Relaxed crystal structures

BiGaTiS5 (P4mm), relaxed in r2SCAN+rVV10:
{"group": "P4mm", "cell": {"a": 4.61, "c": 9.461}, "sites": [["Bi", "1a", 0, 0, 0], ["Ga", "1b", 0.5, 0.5, 0.2524], ["Ti", "1b", 0.5, 0.5, 0.7178], ["S", "1b", 0.5, 0.5, 0.4916], ["S", "2c", 0.5, 0, 0.1734], ["S", "2c", 0.5, 0, 0.7983]]}

BiGaTiS5 (P212121), relaxed in r2SCAN+rVV10:
{"group": "P2_12_12_1", "cell": {"a": 9.342, "b": 10.578, "c": 7.033}, "sites": [["Bi", "4a", 0.2988, 0.1748, 0.9627], ["Ga", "4a", 0.1167, 0.1859, 0.5097], ["Ti", "4a", 0.2489, 0.4975, 0.2632], ["S", "4a", 0.899, 0.084, 0.4885], ["S", "4a", 0.2952, 0.057, 0.5916], ["S", "4a", 0.1257, 0.2905, 0.2322], ["S", "4a", 0.0947, 0.3095, 0.7727], ["S", "4a", 0.4013, 0.4288, -0.002]]}

BiGaTiS5 (P-1), relaxed in r2SCAN+rVV10:
{"group": "P-1", "cell": {"a": 7.489, "b": 7.026, "c": 9.307, "alpha": 112.51, "beta": 89.69, "gamma": 57.74}, "sites": [["Ti", "1a", 0, 0, 0], ["Ti", "1c", 0, 0.5, 0], ["Bi", "2i", 0.4066, 0.2243, 0.3867], ["Ga", "2i", 0.4189, 0.6845, 0.243], ["S", "2i", 0.1118, 0.7647, 0.1515], ["S", "2i", 0.0805, 0.2884, 0.1615], ["S", "2i", 0.5891, 0.8006, 0.1296], ["S", "2i", 0.6439, 0.3008, 0.224], ["S", "2i", 0.2554, 0.9893, 0.5019]]}

BiGaTiS5 (C2/m), relaxed in r2SCAN+rVV10:
{"group": "C2/m", "cell": {"a": 17.277, "b": 3.678, "c": 11.597, "beta": 94.95}, "sites": [["Ti", "4i", 0.8373, 0, 0.015], ["Ga", "4i", 0.0109, 0.5, 0.2196], ["Bi", "4i", 0.1912, 0, 0.3729], ["S", "4i", 0.7768, 0.5, 0.1182], ["S", "4i", 0.1022, 0.5, 0.0804], ["S", "4i", 0.9343, 0, 0.1838], ["S", "4i", 0.3099, 0.5, 0.4067], ["S", "4i", 0.0696, 0.5, 0.395]]}

BiGaTiS5 (P21/c), relaxed in r2SCAN+rVV10:
{"group": "P2_1/a", "cell": {"a": 8.862, "b": 10.663, "c": 7.97, "beta": 112.09}, "sites": [["Bi", "4e", 0.1541, 0.4052, 0.2572], ["Ti", "4e", 0.5114, 0.267, 0.7412], ["Ga", "4e", 0.7359, 0.4334, 0.2374], ["S", "4e", 0.7551, 0.3312, 0.7365], ["S", "4e", 0.9441, 0.3117, 0.4223], ["S", "4e", 0.53, 0.3189, 0.0453], ["S", "4e", 0.3814, 0.4541, 0.6084], ["S", "4e", 0.1155, 0.4485, 0.8791]]}

BiGaTiS5 (P-1), relaxed in r2SCAN+rVV10:
{"group": "P-1", "cell": {"a": 9.982, "b": 10.425, "c": 7.164, "alpha": 92.11, "beta": 99.14, "gamma": 105.18}, "sites": [["Ti", "2i", 0.3194, 0.7086, 0.4503], ["Ti", "2i", 0.3271, 0.7128, 0.9522], ["Bi", "2i", 0.1288, 0.3839, 0.6416], ["Bi", "2i", 0.1118, 0.9284, 0.1843], ["Ga", "2i", 0.3229, 0.0639, 0.7236], ["Ga", "2i", 0.3019, 0.3345, 0.1825], ["S", "2i", 0.0912, 0.18, 0.1519], ["S", "2i", 0.15, 0.6622, 0.1712], ["S", "2i", 0.3231, 0.469, 0.9397], ["S", "2i", 0.3242, 0.9421, 0.977], ["S", "2i", 0.1245, 0.1277, 0.6323], ["S", "2i", 0.1543, 0.6651, 0.665], ["S", "2i", 0.3309, 0.4695, 0.4532], ["S", "2i", 0.3366, 0.9408, 0.464], ["S", "2i", 0.4939, 0.246, 0.2423], ["S", "2i", 0.4999, 0.2592, 0.7561]]}

BiGaTiS5 (P21/m), relaxed in r2SCAN+rVV10:
{"group": "P2_1/m", "cell": {"a": 5.99, "b": 3.666, "c": 16.881, "beta": 93.31}, "sites": [["Bi", "2e", 0.9239, 0.25, 0.1203], ["Ga", "2e", 0.3891, 0.75, 0.1897], ["Ti", "2e", 0.2517, 0.25, 0.5032], ["S", "2e", 0.7514, 0.75, 0.2217], ["S", "2e", 0.2357, 0.75, 0.0635], ["S", "2e", 0.2189, 0.25, 0.2439], ["S", "2e", 0.4009, 0.75, 0.4201], ["S", "2e", 0.9011, 0.25, 0.4204]]}

BiGaTiS5 (Pna21), relaxed in r2SCAN+rVV10:
{"group": "Pna2_1", "cell": {"a": 9.435, "b": 10.588, "c": 7.008}, "sites": [["Bi", "4a", 0.0481, 0.1746, 0.963], ["Ga", "4a", 0.8668, 0.1843, 0.5057], ["Ti", "4a", 0.9948, 0.4944, 0.2567], ["S", "4a", 0.6485, 0.0844, 0.5016], ["S", "4a", 0.0465, 0.0579, 0.5867], ["S", "4a", 0.8689, 0.2907, 0.2287], ["S", "4a", 0.854, 0.3081, 0.7695], ["S", "4a", 0.1507, 0.4288, 0.9928]]}

BiGaTiS5 (P3), relaxed in r2SCAN+rVV10:
{"group": "P3", "cell": {"a": 6.986, "c": 33.763}, "sites": [["Bi", "1b", "1/3", "2/3", 0], ["Bi", "1c", "2/3", "1/3", -0.0001], ["S", "3d", 0.3432, 0, 0.0479], ["S", "3d", 0.657, 0, 0.9512], ["Bi", "3d", 0.666, 0.0001, 0.1034], ["Bi", "3d", 0.3341, -0.0001, 0.8965], ["S", "1a", 0, 0, 0.1446], ["S", "1b", "1/3", "2/3", 0.1451], ["S", "1c", "2/3", "1/3", 0.1452], ["S", "1a", 0, 0, 0.8547], ["S", "1b", "1/3", "2/3", 0.8544], ["S", "1c", "2/3", "1/3", 0.8545], ["S", "1a", 0, 0, 0.241], ["S", "3d", 0.4987, 0.0001, 0.2397], ["Ti", "1b", "1/3", "2/3", 0.2813], ["Ti", "3d", 0.8401, 0.1745, 0.2808], ["S", "1c", "2/3", "1/3", 0.3215], ["S", "3d", 0.1659, 0.3344, 0.3213], ["S", "1a", 0, 0, 0.4108], ["S", "3d", 0.5, -0.0001, 0.4108], ["Ga", "1b", "1/3", "2/3", 0.4457], ["Ga", "3d", 0.8334, 0.1667, 0.4456], ["S", "1c", "2/3", "1/3", 0.4913], ["S", "3d", 0.1667, 0.3333, 0.4914], ["Ga", "1c", "2/3", "1/3", 0.5563], ["Ga", "3d", 0.1667, 0.3333, 0.5563], ["S", "1a", 0, 0, 0.5883], ["S", "3d", 0.5, 0.0001, 0.5882], ["S", "1b", "1/3", "2/3", 0.6786], ["S", "3d", 0.8314, 0.1657, 0.6788], ["Ti", "1c", "2/3", "1/3", 0.7191], ["Ti", "3d", 0.1747, 0.3345, 0.7198], ["S", "1a", 0, 0, 0.7592], ["S", "3d", 0.5012, 0, 0.7605]]}

BiGaTiS5 (P-1), relaxed in r2SCAN+rVV10:
{"group": "P-1", "cell": {"a": 6.962, "b": 6.92, "c": 34.987, "alpha": 93.7, "beta": 88.66, "gamma": 120.18}, "sites": [["Ga", "2i", 0.1055, -0.0222, 0.0709], ["Ga", "2i", 0.6055, -0.0222, 0.0709], ["Ga", "2i", 0.1395, 0.5407, 0.0496], ["Ga", "2i", 0.6396, 0.5408, 0.0496], ["S", "2i", 0.2774, 0.8287, 0.1018], ["S", "2i", 0.7774, 0.8289, 0.1018], ["S", "2i", 0.0067, 0.2598, -0.0157], ["S", "2i", 0.5068, 0.2598, -0.0157], ["S", "2i", 0.289, 0.3467, 0.0796], ["S", "2i", 0.789, 0.3467, 0.0796], ["S", "2i", 0.1122, 0.5207, 0.1869], ["S", "2i", 0.6148, 0.5257, 0.1871], ["S", "2i", 0.117, 1.0256, 0.1872], ["S", "2i", 0.6136, 1.0247, 0.1873], ["Ti", "2i", 0.2786, 0.3704, 0.2267], ["Ti", "2i", 0.793, 0.3735, 0.2266], ["Ti", "2i", 0.2886, 0.8843, 0.2273], ["Ti", "2i", 0.7763, 0.8613, 0.2269], ["S", "2i", 0.4497, 0.2185, 0.2667], ["S", "2i", 0.9546, 0.2237, 0.2669], ["S", "2i", 0.456, 0.7219, 0.2662], ["S", "2i", 0.9516, 0.7186, 0.2663], ["S", "2i", -0.0059, -0.0478, 0.3579], ["S", "2i", 0.324, 0.6126, 0.359], ["S", "2i", 0.6638, 0.2836, 0.3587], ["Bi", "2i", 0.3283, -0.036, 0.3993], ["Bi", "2i", -0.0044, 0.2965, 0.3999], ["Bi", "2i", 0.6637, 0.6311, 0.3993], ["S", "2i", 0.6533, -0.018, 0.4531], ["S", "2i", -0.0013, 0.645, 0.453], ["S", "2i", 0.3416, 0.3247, 0.4529], ["Bi", "2i", 0.3326, 0.6659, 0.5]]}

BiGaTiS5 (P21/m), relaxed in r2SCAN+rVV10:
{"group": "P2_1/m", "cell": {"a": 5.935, "b": 3.641, "c": 32.954, "beta": 90.87}, "sites": [["Bi", "2e", 0.0681, 0.25, 0.0542], ["Bi", "2e", 0.582, 0.25, 0.2689], ["Ga", "2e", 0.4009, 0.25, 0.8702], ["Ga", "2e", 0.8969, 0.25, 0.8064], ["Ti", "2e", 0.5103, 0.25, 0.6322], ["Ti", "2e", 0.5125, 0.25, 0.4555], ["S", "2e", 0.0191, 0.25, 0.8712], ["S", "2e", 0.012, 0.25, 0.2319], ["S", "2e", 0.2154, 0.25, 0.6874], ["S", "2e", 0.2674, 0.25, 0.5143], ["S", "2e", 0.2888, 0.25, 0.335], ["S", "2e", 0.5141, 0.25, 0.8054], ["S", "2e", 0.5015, 0.25, 0.0912], ["S", "2e", 0.7284, 0.25, 0.5738], ["S", "2e", 0.7356, 0.25, 0.9893], ["S", "2e", 0.7345, 0.25, 0.397]]}

BiGaTiS5 (Pnma), relaxed in r2SCAN+rVV10:
{"group": "Pnma", "cell": {"a": 32.884, "b": 3.667, "c": 6.018}, "sites": [["Bi", "4c", 0.1913, 0.25, 0.2056], ["Ga", "4c", 0.3441, 0.25, 0.2505], ["Ti", "4c", 0.4991, 0.25, 0.2511], ["S", "4c", 0.0412, 0.25, 0.5838], ["S", "4c", 0.128, 0.25, 0.9269], ["S", "4c", 0.2795, 0.25, 0.3868], ["S", "4c", 0.3602, 0.25, 0.8943], ["S", "4c", 0.4596, 0.25, 0.5877]]}
